Relaxed structures: P63/mmc NbSe2(0001) on Pmn21 Ag3PSe4(110)

14 cells of NbSe2(0001) on 2 of Ag3PSe4(110), with [11-20] along [001]; the film is strained by +4.7% and −4.2% in the plane and +0.1% along its normal. The learned potential PET-MAD placed the film on the substrate, for up to three pairs of terminations. DFT then relaxed up to 6 Å on each side of the interface, with the rest of the substrate held and the rest of the film rigid, and the same atoms of each slab alone.

The interface (60 Ag, 28 Nb, 20 P and 136 Se atoms), relaxed in r2SCAN+rVV10:
244
Lattice="6.8173 0 0 0 21.4387 0 0 0 51.2" pbc="T T F"
Se 0.466 5.768 6.885
Se 0.466 16.488 6.885
Se 3.986 8.657 7.396
Se 3.986 19.376 7.396
Ag 2.898 6.308 7.636
Ag 2.898 17.028 7.636
Se 0.541 2.453 7.951
Se 0.541 13.173 7.951
Ag 6.375 7.875 8.056
Ag 6.375 18.594 8.056
Se 4.332 4.181 8.234
Se 4.332 14.901 8.234
P 6.553 4.445 8.49
P 6.553 15.165 8.49
Ag 2.72 2.291 9.311
Ag 2.72 13.01 9.311
P 3.303 9.135 9.432
P 3.303 19.855 9.432
Se 1.1 9.395 9.472
Se 1.1 20.114 9.472
Se 4.274 0.363 9.972
Ag 0.044 1.088 10.042
Se 4.274 11.083 9.972
Ag 0.044 11.807 10.042
Ag 3.007 5.153 10.333
Ag 3.007 15.873 10.333
Se 0.383 5.078 10.556
Se 0.383 15.797 10.556
Se 4.007 7.588 10.889
Se 4.007 18.308 10.889
Ag 6.678 7.699 11.077
Ag 6.678 18.419 11.077
Ag 3.405 1.378 12.238
Ag 3.405 12.098 12.238
Se 0.72 1.128 12.517
Se 0.72 11.847 12.517
Ag 6.419 3.468 12.614
Se 3.877 3.958 12.614
Ag 6.419 14.188 12.614
Se 3.877 14.678 12.614
Ag 3.01 8.347 13.149
Ag 3.01 19.067 13.149
Se 0.468 8.399 13.636
Se 0.468 19.119 13.636
Se 4.384 10.469 14.05
P 6.604 10.498 14.017
Se 4.384 21.189 14.05
P 6.604 21.218 14.017
Se 0.975 4.589 14.628
Se 0.975 15.309 14.628
P 3.195 4.56 14.661
P 3.195 15.28 14.661
Se 3.877 6.659 15.042
Se 3.877 17.378 15.042
Ag 6.419 6.711 15.529
Ag 6.419 17.431 15.529
Se 0.468 0.381 16.064
Ag 3.01 0.871 16.064
Se 0.468 11.1 16.064
Ag 3.01 11.59 16.064
Se 4.129 3.212 16.161
Se 4.129 13.931 16.161
Ag 6.814 2.961 16.44
Ag 6.814 13.68 16.44
Ag 3.405 7.307 17.567
Ag 3.405 18.027 17.567
Se 0.72 7.057 17.846
Se 0.72 17.776 17.846
Ag 6.419 9.397 17.944
Se 3.877 9.887 17.944
Ag 6.419 20.116 17.944
Se 3.877 20.607 17.944
Ag 3.01 3.557 18.478
Ag 3.01 14.276 18.478
Se 0.468 3.609 18.966
Se 0.468 14.329 18.966
P 6.604 5.708 19.347
P 6.604 16.427 19.347
Se 4.384 5.679 19.379
Se 4.384 16.398 19.379
Se 0.975 10.518 19.958
P 3.195 10.489 19.99
Se 0.975 21.238 19.958
P 3.195 21.209 19.99
Se 3.877 1.869 20.371
Se 3.877 12.588 20.371
Ag 6.419 1.921 20.859
Ag 6.419 12.64 20.859
Se 0.468 6.31 21.393
Ag 3.01 6.8 21.393
Se 0.468 17.029 21.393
Ag 3.01 17.519 21.393
Se 4.129 9.14 21.491
Se 4.129 19.86 21.491
Ag 6.814 8.89 21.769
Ag 6.814 19.609 21.769
Ag 3.405 2.517 22.897
Ag 3.405 13.236 22.897
Se 0.72 2.266 23.176
Se 0.72 12.986 23.176
Ag 6.419 4.607 23.273
Se 3.877 5.097 23.273
Ag 6.419 15.326 23.273
Se 3.877 15.816 23.273
Ag 3.01 9.486 23.808
Ag 3.01 20.205 23.808
Se 0.468 9.538 24.295
Se 0.468 20.258 24.295
Se 4.384 0.888 24.709
P 6.604 0.917 24.676
Se 4.384 11.608 24.709
P 6.604 11.637 24.676
Se 0.975 5.728 25.287
P 3.195 5.699 25.32
Se 0.975 16.447 25.287
P 3.195 16.418 25.32
Se 3.877 7.798 25.701
Se 3.877 18.517 25.701
Ag 6.419 7.85 26.188
Ag 6.419 18.569 26.188
Se 0.468 1.519 26.723
Ag 3.01 2.01 26.723
Se 0.468 12.239 26.723
Ag 3.01 12.729 26.723
Se 4.129 4.35 26.82
Se 4.129 15.069 26.82
Ag 6.814 4.099 27.099
Ag 6.814 14.819 27.099
Ag 3.42 8.221 28.321
Ag 3.286 19.033 28.254
Se 0.735 8.224 28.439
Se 3.854 10.866 28.445
Se 3.834 0.21 28.49
Se 0.606 19.016 28.507
Ag 6.444 10.601 28.699
Ag 6.445 0.027 28.807
Ag 2.89 15.53 29.075
Ag 3.088 4.529 29.227
Se 0.387 15.414 29.621
Se 0.545 4.715 29.7
P 6.541 17.504 29.908
P 6.717 6.844 29.983
Se 4.489 6.671 30.131
Se 4.298 17.53 30.124
P 3.327 11.789 30.42
Se 1.078 12.114 30.414
P 3.402 0.986 30.549
Se 4.281 13.74 30.635
Se 1.14 1.292 30.712
Se 4.356 2.909 30.909
Ag 2.988 8.363 31.412
Ag 6.641 10.063 31.586
Ag 0.06 20.569 31.584
Ag 2.633 19.011 31.788
Se 0.617 7.567 31.936
Se 0.317 18.022 32.002
Se 4.213 20.981 32.003
Se 4.05 10.569 32.142
Ag 0.124 3.359 32.155
Ag 6.151 12.891 32.307
Se 2.07 0.596 34.779
Se 5.489 0.6 34.76
Se 0.574 3.641 34.775
Se 3.999 3.627 34.755
Se 5.935 6.721 34.813
Se 2.544 6.758 34.77
Se 1.076 9.779 34.769
Se 3.037 12.812 34.822
Se 1.552 15.897 34.774
Se 4.981 15.915 34.77
Se 3.537 18.95 34.84
Se 4.495 9.727 34.94
Se 6.439 12.851 34.863
Se 0.133 18.978 34.893
Nb 3.845 1.574 36.449
Nb 5.671 4.727 36.428
Nb 2.423 4.775 36.407
Nb 0.38 1.552 36.457
Nb 4.266 7.661 36.524
Nb 0.857 7.763 36.465
Nb 2.775 10.807 36.507
Nb 6.302 10.764 36.508
Nb 1.413 13.931 36.477
Nb 4.726 13.957 36.473
Nb 3.296 16.86 36.457
Nb 6.737 16.925 36.489
Nb 1.873 20.07 36.487
Nb 5.288 20.118 36.489
Se 0.612 3.656 37.99
Se 2.076 0.62 38.136
Se 3.996 3.637 38.084
Se 2.506 6.694 38.145
Se 5.973 6.685 38.143
Se 4.478 9.751 38.137
Se 3.045 12.826 38.13
Se 6.44 12.861 38.075
Se 4.969 15.916 38.147
Se 0.12 18.971 38.118
Se 3.539 18.953 38.086
Se 5.477 0.612 38.182
Se 1.078 9.743 38.179
Se 1.56 15.903 38.156
Se 2.345 2.55 41.165
Se 5.754 2.55 41.165
Se 0.884 5.612 41.165
Se 4.293 5.612 41.165
Se 2.832 8.675 41.165
Se 6.241 8.675 41.165
Se 1.371 11.738 41.165
Se 4.78 11.738 41.165
Se 3.319 14.8 41.165
Se 6.728 14.8 41.165
Se 1.858 17.863 41.165
Se 5.267 17.863 41.165
Se 0.397 20.925 41.165
Se 3.806 20.925 41.165
Nb 0.597 1.51 42.807
Nb 4.005 1.51 42.807
Nb 2.544 4.573 42.807
Nb 5.953 4.573 42.807
Nb 1.083 7.636 42.807
Nb 4.492 7.636 42.807
Nb 3.031 10.699 42.807
Nb 6.44 10.699 42.807
Nb 1.571 13.761 42.807
Nb 4.979 13.761 42.807
Nb 0.11 16.824 42.807
Nb 3.518 16.824 42.807
Nb 2.057 19.887 42.807
Nb 5.466 19.887 42.807
Se 2.345 2.553 44.468
Se 5.754 2.553 44.468
Se 0.884 5.615 44.468
Se 4.293 5.615 44.468
Se 2.832 8.678 44.468
Se 6.241 8.678 44.468
Se 1.371 11.741 44.468
Se 4.78 11.741 44.468
Se 3.319 14.803 44.468
Se 6.728 14.803 44.468
Se 1.858 17.866 44.468
Se 5.267 17.866 44.468
Se 0.397 20.929 44.468
Se 3.806 20.929 44.468

The strained slab of P63/mmc NbSe2(0001) alone (28 Nb and 56 Se atoms), relaxed in r2SCAN+rVV10:
84
Lattice="6.8173 0 0 0 21.4387 0 0 0 23.04" pbc="T T F"
Se 2.057 0.604 6.699
Se 5.466 0.603 6.698
Se 0.596 3.667 6.695
Se 4.004 3.667 6.696
Se 2.544 6.729 6.698
Se 5.952 6.728 6.698
Se 1.083 9.792 6.695
Se 4.491 9.792 6.696
Se 3.03 12.854 6.695
Se 6.439 12.854 6.696
Se 1.57 15.917 6.697
Se 4.979 15.917 6.697
Se 0.109 18.981 6.695
Se 3.518 18.98 6.694
Nb 0.391 1.648 8.364
Nb 3.801 1.647 8.364
Nb 2.339 4.707 8.364
Nb 5.748 4.706 8.364
Nb 0.878 7.772 8.364
Nb 4.288 7.773 8.364
Nb 2.826 10.833 8.364
Nb 6.235 10.832 8.364
Nb 1.366 13.894 8.363
Nb 4.774 13.895 8.364
Nb 3.313 16.962 8.364
Nb 6.723 16.962 8.364
Nb 1.853 20.017 8.364
Nb 5.26 20.018 8.364
Se 2.051 0.605 10.014
Se 5.46 0.605 10.015
Se 0.59 3.668 10.017
Se 3.998 3.668 10.017
Se 2.538 6.731 10.015
Se 5.947 6.73 10.015
Se 1.077 9.794 10.016
Se 4.486 9.794 10.016
Se 3.025 12.856 10.016
Se 6.433 12.856 10.015
Se 1.564 15.918 10.014
Se 4.973 15.919 10.014
Se 0.103 18.982 10.017
Se 3.512 18.981 10.017
Se 2.304 2.58 12.984
Se 5.712 2.58 12.984
Se 0.843 5.643 12.984
Se 4.252 5.643 12.984
Se 2.791 8.705 12.984
Se 6.199 8.705 12.984
Se 1.33 11.768 12.984
Se 4.738 11.768 12.984
Se 3.278 14.831 12.984
Se 6.686 14.831 12.984
Se 1.817 17.893 12.984
Se 5.225 17.893 12.984
Se 0.356 20.956 12.984
Se 3.764 20.956 12.984
Nb 0.555 1.541 14.626
Nb 3.964 1.541 14.626
Nb 2.503 4.604 14.626
Nb 5.912 4.604 14.626
Nb 1.042 7.666 14.626
Nb 4.451 7.666 14.626
Nb 2.99 10.729 14.626
Nb 6.399 10.729 14.626
Nb 1.529 13.792 14.626
Nb 4.938 13.792 14.626
Nb 0.068 16.854 14.626
Nb 3.477 16.854 14.626
Nb 2.016 19.917 14.626
Nb 5.425 19.917 14.626
Se 2.304 2.583 16.287
Se 5.712 2.583 16.287
Se 0.843 5.646 16.287
Se 4.252 5.646 16.287
Se 2.791 8.708 16.287
Se 6.199 8.708 16.287
Se 1.33 11.771 16.287
Se 4.739 11.771 16.287
Se 3.278 14.834 16.287
Se 6.686 14.834 16.287
Se 1.817 17.896 16.287
Se 5.225 17.896 16.287
Se 0.356 20.959 16.287
Se 3.765 20.959 16.287
